Relaxed structures from a DFT study of an O vacancy near the interface of monoclinic HfO2(001) on amorphous SiO2

They can include metastable forms and reference structures, such as a clean host or a free molecule. Learned potentials proposed many of the starting structures, and made any amorphous part.

A periodic cell (Hf100O355Si78, charge +2), relaxed in HSE06:
533
Lattice="11.5873 11.5557 0 -11.3424 11.5557 0 0 0 26.6217" pbc="T T T"
O -0.97 1.833 0.106
O 0.527 4.084 0.055
O 2.879 8.648 0.084
O -3.521 8.842 0.111
O 7.941 8.843 0.103
O -8.017 11.326 0.096
O 3.455 11.327 0.1
O -0.845 13.39 0.107
O 0.656 15.638 0.05
O 3.005 20.2 0.09
O 1.186 6.743 0.217
O 1.308 18.292 0.215
O -5.198 15.708 0.309
O 6.271 15.708 0.321
O -1.828 5.3 0.536
O 0.593 9.313 0.508
O -8.561 13.855 0.515
O 2.908 13.856 0.519
O -1.705 16.849 0.529
O 0.714 20.862 0.504
O -3.889 11.815 0.627
O 7.58 11.821 0.62
O 5.46 7.021 0.747
Hf -5.778 11.405 0.668
Hf 5.692 11.407 0.658
O -6.001 7.016 0.76
Hf 3.551 6.786 0.925
Hf 3.676 18.34 0.938
Hf -1.463 9.019 0.97
Hf -1.342 20.573 0.961
Hf 0.783 2.238 1.216
Hf 0.908 13.79 1.218
Hf -3.592 16.047 1.238
Hf -3.712 4.494 1.251
Hf -2.22 12.349 1.402
Hf 9.247 12.352 1.402
Hf 4.841 14.747 1.391
Hf -6.628 14.751 1.384
Hf -9.064 10.101 1.545
Hf 2.404 10.099 1.549
Hf 0.128 5.593 1.583
Hf 0.251 17.143 1.576
Hf -4.641 7.999 1.676
Hf 6.82 8.002 1.666
O 3.608 4.913 1.762
O -10.153 11.874 1.781
O 1.322 11.875 1.793
O -3.039 14.245 1.815
O 8.429 14.248 1.825
O 3.738 16.464 1.772
O -5.617 9.733 1.892
O 5.842 9.737 1.884
O -0.833 7.361 2.018
O -0.712 18.912 2.005
O -1.338 10.697 2.405
O 10.123 10.697 2.4
O -5.877 13.014 2.371
O 5.589 13.012 2.375
O 0.903 3.782 2.543
O -3.72 6.172 2.474
O 1.027 15.334 2.543
O -3.602 17.728 2.456
O -8.186 8.359 2.569
O 3.279 8.358 2.569
O -0.645 1.753 2.741
O -2.849 8.672 2.727
O 8.614 8.674 2.716
O -0.52 13.303 2.741
O 1.661 6.273 2.842
O -7.617 10.964 2.788
O 3.844 10.963 2.8
O -5.043 15.582 2.824
O 6.424 15.582 2.838
O 1.788 17.826 2.831
O -1.142 5.12 3.237
O -7.811 14.41 3.224
O 3.649 14.403 3.232
O -1.019 16.673 3.228
O 1.239 9.733 3.27
O -3.202 12.115 3.287
O 8.263 12.119 3.286
O 1.362 21.294 3.266
O -5.582 7.581 3.494
O 5.884 7.584 3.485
Hf -11.132 11.557 3.645
Hf 0.333 11.554 3.65
Hf 2.615 4.62 3.689
Hf -1.972 6.97 3.709
Hf -6.635 9.348 3.74
Hf 4.831 9.349 3.74
Hf -4.206 13.847 3.675
Hf 7.262 13.848 3.685
Hf 2.74 16.176 3.69
Hf -1.849 18.526 3.695
Hf -7.377 12.611 4.022
Hf 4.087 12.609 4.031
Hf 1.766 7.936 4.129
Hf -2.803 10.304 4.095
Hf 8.663 10.305 4.088
Hf -0.487 14.911 4.146
Hf 1.886 19.491 4.12
Hf -0.613 3.356 4.152
Hf -5.155 5.694 4.175
Hf -5.03 17.248 4.158
O -9.413 12.346 4.416
O 2.057 12.323 4.445
O -2.617 3.045 4.519
O 4.317 5.392 4.484
O -4.813 10.029 4.463
O 6.65 10.039 4.456
O -2.49 14.593 4.506
O 4.44 16.942 4.495
O -0.237 7.555 4.585
O -0.122 19.117 4.569
O 10.537 10.557 5.049
O -5.487 12.87 5.039
O 5.976 12.869 5.048
O 1.295 3.642 5.104
O -3.256 5.929 5.131
O -0.926 10.552 5.054
O 1.424 15.19 5.108
O -3.133 17.488 5.107
O -7.828 8.246 5.162
O 3.639 8.249 5.168
O -0.32 1.471 5.34
O -0.191 13.022 5.341
O 2.065 6.077 5.434
O -2.512 8.38 5.382
O -7.093 10.718 5.351
O 4.372 10.715 5.359
O -4.745 15.333 5.381
O 6.714 15.326 5.402
O 2.184 17.634 5.417
O -2.394 19.942 5.369
O 1.363 8.997 5.928
O -3.188 11.299 5.931
O 8.275 11.307 5.924
O -7.753 13.609 5.897
O 3.715 13.612 5.914
O 1.481 20.538 5.914
O -0.972 4.387 5.971
O 5.956 6.598 6.045
O -0.849 15.945 5.953
O -5.512 6.591 6.061
Hf 1.59 1.741 6.274
Hf -2.991 4.061 6.345
Hf -0.613 8.62 6.339
Hf -5.187 10.96 6.287
Hf 6.28 10.976 6.279
Hf 1.714 13.3 6.282
Hf -2.864 15.61 6.325
Hf -0.491 20.189 6.327
Hf 3.935 6.353 6.363
Hf 4.047 17.922 6.37
Hf -8.363 9.659 6.738
Hf 3.108 9.654 6.747
Hf -1.443 11.976 6.702
Hf 10.019 11.983 6.705
Hf -6.031 14.303 6.704
Hf 5.436 14.303 6.726
Hf 0.764 5.066 6.783
Hf -3.766 7.346 6.792
Hf 0.887 16.634 6.771
Hf -3.639 18.901 6.764
O -9.331 11.451 7.049
O 4.361 4.532 7.148
O -4.749 9.122 7.107
O 6.708 9.126 7.092
O 2.19 11.47 7.121
O -2.369 13.794 7.136
O 9.078 13.797 7.144
O 4.478 16.083 7.162
O -0.033 18.425 7.239
O -0.136 6.864 7.26
O -0.476 21.844 7.649
O 1.649 3.365 7.715
O -0.576 10.282 7.652
O -5.133 12.607 7.663
O 6.31 12.608 7.675
O 1.755 14.926 7.725
O -2.782 17.218 7.75
O -2.885 5.657 7.792
O -7.471 7.966 7.768
O 4.003 7.956 7.781
O 0.098 1.296 7.948
O -6.679 10.519 7.933
O 4.779 10.524 7.936
O 0.228 12.843 7.943
O -2.105 8.189 8.041
O -4.323 15.179 7.981
O 7.13 15.185 8.004
O 2.562 17.484 8.037
O -1.999 19.756 8.034
O 2.458 5.928 8.063
O 2.013 9.283 8.539
O -2.505 11.639 8.528
O 8.936 11.647 8.523
O -7.069 13.974 8.533
O 2.113 20.855 8.505
O -0.297 4.719 8.643
O 4.357 13.957 8.588
O -0.208 16.279 8.609
O -4.802 7.032 8.687
O 6.657 7.03 8.678
Hf -5.799 8.804 8.931
Hf 5.692 8.807 8.897
Hf -10.382 11.117 8.869
Hf 1.075 11.094 8.876
Hf -3.449 13.421 8.886
Hf 8.019 13.432 8.897
Hf 3.318 4.184 8.965
Hf 3.44 15.781 8.95
Hf -1.225 6.512 9.074
Hf -1.124 18.084 9.053
Hf -2.083 9.827 9.348
Hf 9.379 9.843 9.344
Hf -6.635 12.144 9.287
Hf 4.794 12.118 9.297
Hf 0.218 14.461 9.331
Hf 0.15 2.886 9.373
Hf -4.367 5.209 9.441
Hf 2.503 7.522 9.43
Hf -4.244 16.748 9.4
Hf 2.589 19.121 9.448
O -4.062 9.527 9.727
O 7.388 9.566 9.707
O -8.629 11.791 9.672
O 5.205 16.455 9.85
O -1.84 2.439 9.872
O 0.57 7.133 9.944
O 2.804 11.681 9.865
O -1.732 14.017 9.863
O -6.241 16.42 9.865
O 0.623 18.662 9.94
O -0.194 10.111 10.206
O -0.098 21.686 10.207
O 2.017 3.161 10.305
O -4.736 12.371 10.259
O 6.645 12.411 10.262
O 2.122 14.67 10.308
O -2.388 16.917 10.348
O -2.508 5.378 10.424
O -7.063 7.728 10.384
O 4.432 7.736 10.435
O 0.463 0.982 10.538
O -6.317 10.21 10.515
O 5.126 10.191 10.483
O 0.528 12.58 10.516
O -4.03 14.845 10.527
O 7.442 14.84 10.54
O 2.925 17.127 10.625
O 2.856 5.574 10.653
O -1.741 7.891 10.745
O -1.692 19.485 10.755
O -2.46 10.913 11.148
O 8.942 10.951 11.139
O -7.004 13.167 11.069
O 2.221 20.388 11.116
O 2.184 8.967 11.216
O 4.373 13.064 11.158
O -0.094 15.426 11.245
O -0.216 3.842 11.266
Hf 2.359 12.969 11.417
O -4.766 6.111 11.52
Hf -9.018 12.742 11.518
O -4.615 17.656 11.535
Hf -2.253 3.613 11.591
Hf -4.389 10.424 11.607
Hf 7.03 10.495 11.552
Hf -2.146 15.236 11.555
Hf 4.816 17.497 11.604
Hf 4.751 5.782 11.662
Hf 0.128 8.211 11.741
Hf 0.216 19.821 11.72
Hf -0.694 11.486 11.822
Hf 10.742 11.538 11.829
Hf -5.177 13.697 11.807
Hf 6.215 13.782 11.806
Hf 3.98 9.207 11.853
Hf -7.615 9.462 11.898
Hf 1.567 4.543 12.026
Hf 1.616 16.223 12.062
Hf -3.045 6.995 12.386
O -3.917 8.728 12.369
O 7.322 8.776 12.367
O -8.426 11.135 12.362
Hf -2.976 18.653 12.405
O -6.288 15.368 12.53
O 5.094 15.439 12.451
O 1.526 6.879 12.573
O 1.579 18.419 12.576
O -0.365 9.819 12.725
O -0.367 21.401 12.712
O 2.567 2.849 12.836
O 9.711 13.181 12.789
O -4.08 12.183 12.876
O 7.253 12.214 12.887
O -1.585 13.084 12.882
O 2.623 14.511 12.853
O 4.099 7.567 13.02
O -7.467 7.7 12.995
O 5.164 10.656 12.96
O 1.198 11.995 12.983
O -3.615 14.556 12.999
O 7.699 14.609 13.043
O -2.051 16.58 13.044
O -2.102 4.905 13.11
O -5.985 10.482 13.078
O -10.654 12.204 13.129
O -0.951 7.033 13.164
O -0.877 18.673 13.192
O 3.281 5.298 13.285
O 3.391 16.942 13.283
O 0.5 4.774 13.647
Si 2.753 6.795 13.612
O -6.529 13.114 13.598
Si 8.33 13.239 13.645
O 4.877 13.253 13.626
Si -7.331 14.605 13.561
Si 4.077 14.768 13.554
Si 2.834 18.443 13.603
Si -3.013 13.19 13.65
O 0.518 16.365 13.659
Si -0.862 5.551 13.95
Si -0.828 17.182 13.947
O 1.774 9.744 14.203
Si -6.284 11.566 14.246
Si 5.115 11.702 14.215
O 1.709 21.374 14.258
O -3.345 6.921 14.365
Si 0.949 11.18 14.383
O -3.26 18.565 14.376
Si -10.626 11.293 14.459
O -0.587 10.989 14.922
O 3.868 11.186 15.042
O 2.388 7.347 15.085
O -7.512 10.996 15.078
O 10.804 11.052 15.067
O -7.461 15 15.073
O 3.982 15.139 15.074
O 2.407 18.969 15.067
O 6.249 11.771 15.342
O -3.115 13.206 15.267
O 8.296 13.208 15.262
O -5.175 11.782 15.381
O -1.016 5.367 15.548
Si 1.725 8.762 15.524
O -2.411 9.096 15.521
O -1.023 16.937 15.534
Si 1.716 20.364 15.54
O 8.953 9.176 15.582
O 1.604 11.902 15.695
O -9.783 11.977 15.678
Si -3.18 7.667 15.77
Si -3.105 19.277 15.801
O 0.168 8.669 15.902
Si -1.028 9.785 15.946
O 0.171 20.22 15.96
Si -0.985 21.371 16.029
Si -4.431 12.928 16.229
Si 6.986 12.911 16.223
Si -8.547 11.118 16.297
Si 2.902 11.148 16.319
O -4.632 7.889 16.412
O 6.772 7.879 16.429
O -5.32 14.285 16.407
O 6.085 14.258 16.398
Si -6.721 15.113 16.495
Si 4.723 15.147 16.5
O 4.777 5.141 16.745
O -9.03 9.605 16.678
O 2.552 9.588 16.65
O 4.941 16.708 16.808
O -2.383 6.895 16.976
O -2.284 18.509 16.995
Si -1.166 5.844 17.088
Si -1.099 17.417 17.079
O -1.135 10.384 17.423
O 10.259 10.371 17.521
O -7.771 14.513 17.547
O 3.647 14.534 17.518
O 0.307 18.082 17.518
O 0.194 6.573 17.572
O -6.854 7.707 17.622
O -7.907 11.874 17.552
O 3.516 11.898 17.582
O 4.583 7.682 17.66
O -4.126 12.336 17.695
O 7.294 12.311 17.68
Si -5.352 8.324 17.775
Si 6.081 8.307 17.808
Si 4.222 6.118 17.922
O -5.152 9.913 17.862
O 6.298 9.894 17.907
Si 4.348 17.716 17.937
O 2.645 5.963 18.128
O 2.767 17.564 18.114
O -1.407 4.682 18.229
O -1.349 16.267 18.23
Si -8.237 13.227 18.389
Si 3.195 13.271 18.396
O 1.532 1.685 18.709
Si -4.405 11.073 18.703
Si 7.023 11.08 18.732
O 1.624 13.291 18.708
Si 1.334 17.917 18.75
Si 1.238 6.371 18.784
Si -1.351 10.586 19.005
Si 10.072 10.613 19.093
O 5.018 5.619 19.231
O -4.791 7.706 19.178
O 6.665 7.675 19.191
O -2.949 10.65 19.289
O 5.104 17.248 19.28
O 8.47 10.71 19.372
O -0.588 11.935 19.431
O 10.869 11.953 19.483
O 1.398 7.728 19.625
O 1.429 19.274 19.599
Si -0.722 4.387 19.705
O 0.672 5.208 19.747
O -7.328 13.242 19.701
O 4.107 13.303 19.705
Si -0.634 15.947 19.687
O 0.784 16.731 19.696
O -0.662 9.373 19.831
Si 0.419 1.469 19.872
O -5.448 11.373 19.893
O 5.948 11.403 19.885
Si 0.502 13.037 19.854
O -0.592 20.957 19.928
O -0.388 2.849 20.011
O -0.341 14.396 19.98
Si 6.157 6.406 20.052
Si -5.304 6.456 20.065
O -4.068 5.47 20.327
O -3.943 16.993 20.332
Si 0.761 8.927 20.472
O -9.632 10.112 20.451
O 1.839 10.146 20.451
Si 0.852 20.471 20.49
Si -6.482 12.309 20.701
Si 4.945 12.359 20.704
O -1.659 4.86 20.936
O -1.53 16.428 20.945
O -10.117 12.545 21.213
O 1.299 12.568 21.205
O -5.976 6.847 21.496
O 5.457 6.801 21.466
O -5.485 13.25 21.539
O 5.964 13.286 21.526
Si -3.126 5.018 21.558
Si -9.236 11.215 21.586
Si 2.197 11.254 21.59
O -7.628 11.505 21.555
O 3.799 11.572 21.569
Si -3 16.56 21.568
O 0.544 8.501 22.025
O -6.1 15.734 21.988
O 5.361 15.769 21.988
O 0.681 20.023 22.041
O -3.575 15.14 22.16
O 7.881 15.157 22.151
Si -5.075 14.544 22.384
Si 6.379 14.573 22.38
Si 5.035 5.683 22.556
Si 5.167 17.273 22.566
O -3.159 6.19 22.7
O -3.044 17.737 22.703
O -9.724 10.584 23.019
O 1.709 10.614 23.02
O 3.541 5.801 23.092
O 3.672 17.391 23.102
Si 0.743 9.334 23.396
Si 0.884 20.873 23.4
O -5.348 17.391 23.849
O -5.46 5.843 23.861
O -0.692 9.804 23.949
O -5.272 14.032 23.917
O 6.186 14.046 23.91
Si -4.065 6.607 23.992
Si -3.953 18.154 23.992
O -0.547 21.362 23.95
O -4.336 8.17 24.255
O 7.118 8.162 24.253
O -1.199 12.25 24.334
O 10.262 12.247 24.33
O -0.235 2.981 24.42
O 1.704 4.668 24.362
O -0.093 14.532 24.417
O 1.827 16.245 24.356
Si 3.216 5.162 24.549
O -3.183 10.417 24.501
O 8.294 10.4 24.485
O 1.331 8.408 24.586
O -7.807 12.981 24.59
O 3.657 12.985 24.592
Si 3.34 16.733 24.55
O 1.464 19.945 24.591
O -0.756 5.497 24.766
Si -1.654 10.762 24.8
Si 9.82 10.756 24.793
O -0.641 17.042 24.76
Si -6.532 13.982 24.901
Si 4.93 13.991 24.899
O -7.207 15.436 24.939
O 4.253 15.444 24.931
Si 0.329 4.353 25.065
Si 0.457 15.91 25.061
Si -0.372 1.608 25.207
Si -0.242 13.164 25.21
O -3.32 6.028 25.316
Si -4.184 9.413 25.293
Si 7.283 9.41 25.282
O -3.206 17.576 25.316
O 3.445 6.213 25.696
O -5.516 10.192 25.718
O 5.956 10.201 25.706
O -10.212 12.638 25.683
O 1.257 12.634 25.692
O 3.573 17.77 25.709
Si -1.781 6.208 25.782
Si -1.664 17.757 25.776
O -1.317 7.712 26.022
Si -8.575 12.652 25.979
Si 2.895 12.653 25.984
O -1.203 19.262 26.014
Si 1.381 8.219 26.184
Si 1.509 19.768 26.187
O -1.491 10.761 26.42
O 9.975 10.758 26.414
O -6.137 13.379 26.375
O 5.33 13.386 26.372
